Relaxed crystal structures

Pd8AuAl2 (C2/m), relaxed in r2SCAN:
{"group": "C2/m", "cell": {"a": 13.714, "b": 4.018, "c": 6.298, "beta": 109.33}, "sites": [["Pd", "4i", 0.1061, 0, 0.4702], ["Pd", "4i", 0.1802, 0, 0.9256], ["Pd", "4i", 0.3459, 0, 0.7799], ["Pd", "4i", 0.4556, 0, 0.2739], ["Au", "2a", 0, 0, 0], ["Al", "4i", 0.2805, 0, 0.3422]]}

Ta6IrAu (Pm-3), relaxed in r2SCAN:
{"group": "Pm-3", "cell": {"a": 5.171}, "sites": [["Ir", "1a", 0, 0, 0], ["Au", "1b", 0.5, 0.5, 0.5], ["Ta", "6f", 0.2469, 0, 0.5]]}

Hf4Os3Au (Im-3m), relaxed in r2SCAN:
{"group": "Im-3m", "cell": {"a": 6.56}, "sites": [["Au", "2a", 0, 0, 0], ["Os", "6b", 0, 0.5, 0.5], ["Hf", "8c", 0.25, 0.25, 0.25]]}

Ta6ReAu (Pm-3), relaxed in r2SCAN:
{"group": "Pm-3", "cell": {"a": 5.183}, "sites": [["Re", "1a", 0, 0, 0], ["Au", "1b", 0.5, 0.5, 0.5], ["Ta", "6f", 0.2458, 0, 0.5]]}

Ta24Os5Au3 (Im-3), relaxed in r2SCAN:
{"group": "Im-3", "cell": {"a": 10.328}, "sites": [["Os", "2a", 0, 0, 0], ["Au", "6b", 0, 0.5, 0.5], ["Os", "8c", 0.25, 0.25, 0.25], ["Ta", "24g", 0, 0.2458, 0.1258], ["Ta", "24g", 0, 0.2501, 0.3731]]}

Ta20Os7Au3 (Amm2), relaxed in r2SCAN:
{"group": "Amm2", "cell": {"a": 5.13, "b": 14.068, "c": 14.055}, "sites": [["Au", "2a", 0, 0, 0], ["Au", "4d", 0, 0.1021, 0.8328], ["Os", "2b", 0.5, 0, 0.4978], ["Os", "4d", 0, 0.095, 0.1637], ["Os", "4e", 0.5, 0.164, 0.405], ["Os", "4e", 0.5, 0.1614, 0.5964], ["Ta", "4d", 0, 0.3975, 0], ["Ta", "2b", 0.5, 0, 0.1081], ["Ta", "2b", 0.5, 0, 0.8934], ["Ta", "4d", 0, 0.2946, 0.1646], ["Ta", "4d", 0, 0.301, 0.8319], ["Ta", "4e", 0.5, 0.1678, 0.2047], ["Ta", "4e", 0.5, 0.1711, 0.7949], ["Ta", "8f", 0.2531, 0.1845, 0.0035], ["Ta", "4c", 0.2509, 0, 0.3189], ["Ta", "4c", 0.2528, 0, 0.6763]]}

Ta12W12Os5Au3 (Im-3), relaxed in r2SCAN:
{"group": "Im-3", "cell": {"a": 10.177}, "sites": [["Os", "2a", 0, 0, 0], ["Au", "6b", 0, 0.5, 0.5], ["Os", "8c", 0.25, 0.25, 0.25], ["W", "24g", 0, 0.2451, 0.1228], ["Ta", "24g", 0, 0.2483, 0.3694]]}

Ta6Re4Au (I4/mmm), relaxed in r2SCAN:
{"group": "I4/mmm", "cell": {"a": 3.191, "c": 35.995}, "sites": [["Au", "2a", 0, 0, 0], ["Ta", "4e", 0, 0, 0.45], ["Re", "4e", 0, 0, 0.0929], ["Ta", "4e", 0, 0, 0.3627], ["Re", "4e", 0, 0, 0.182], ["Ta", "4e", 0, 0, 0.2747]]}

Ta7Re3Au (I4mm), relaxed in r2SCAN:
{"group": "I4mm", "cell": {"a": 3.196, "c": 36.701}, "sites": [["Au", "2a", 0, 0, 0], ["Ta", "2a", 0, 0, 0.5482], ["Ta", "2a", 0, 0, 0.0966], ["Re", "2a", 0, 0, 0.6394], ["Ta", "2a", 0, 0, 0.1826], ["Ta", "2a", 0, 0, 0.7305], ["Re", "2a", 0, 0, 0.2734], ["Ta", "2a", 0, 0, 0.8166], ["Re", "2a", 0, 0, 0.3605], ["Ta", "2a", 0, 0, 0.903], ["Ta", "2a", 0, 0, 0.4515]]}

Ta10Au (I4/mmm), relaxed in r2SCAN:
{"group": "I4/mmm", "cell": {"a": 3.32, "c": 35.848}, "sites": [["Ta", "4e", 0, 0, 0.0893], ["Ta", "4e", 0, 0, 0.1811], ["Ta", "4e", 0, 0, 0.273], ["Ta", "4e", 0, 0, 0.3658], ["Ta", "4e", 0, 0, 0.4539], ["Au", "2a", 0, 0, 0]]}

Ta24Os5Au3 (C222), relaxed in r2SCAN:
{"group": "C222", "cell": {"a": 10.336, "b": 10.338, "c": 10.341}, "sites": [["Os", "2a", 0, 0, 0], ["Os", "2b", 0, 0.5, 0], ["Au", "2c", 0.5, 0, 0.5], ["Os", "2d", 0, 0, 0.5], ["Au", "4k", 0.25, 0.25, 0.251], ["Os", "4k", 0.25, 0.25, 0.7502], ["Ta", "8l", 0.1245, 0.9963, 0.2492], ["Ta", "8l", 0.3754, 0.9947, 0.2444], ["Ta", "8l", 0.2496, 0.1241, 0.9966], ["Ta", "8l", 0.2447, 0.1251, 0.5054], ["Ta", "8l", 0.9957, 0.2497, 0.1241], ["Ta", "8l", 0.9957, 0.2452, 0.3748]]}

Ta24Os5Au3 (P4/mmm), relaxed in r2SCAN:
{"group": "P4/mmm", "cell": {"a": 6.474, "c": 13.003}, "sites": [["Au", "1a", 0, 0, 0], ["Au", "1b", 0, 0, 0.5], ["Au", "1c", 0.5, 0.5, 0], ["Os", "1d", 0.5, 0.5, 0.5], ["Os", "4i", 0, 0.5, 0.2514], ["Ta", "2f", 0, 0.5, 0], ["Ta", "2e", 0, 0.5, 0.5], ["Ta", "2g", 0, 0, 0.2538], ["Ta", "2h", 0.5, 0.5, 0.2485], ["Ta", "8r", 0.2487, 0.2487, 0.1313], ["Ta", "8r", 0.2554, 0.2554, 0.3736]]}
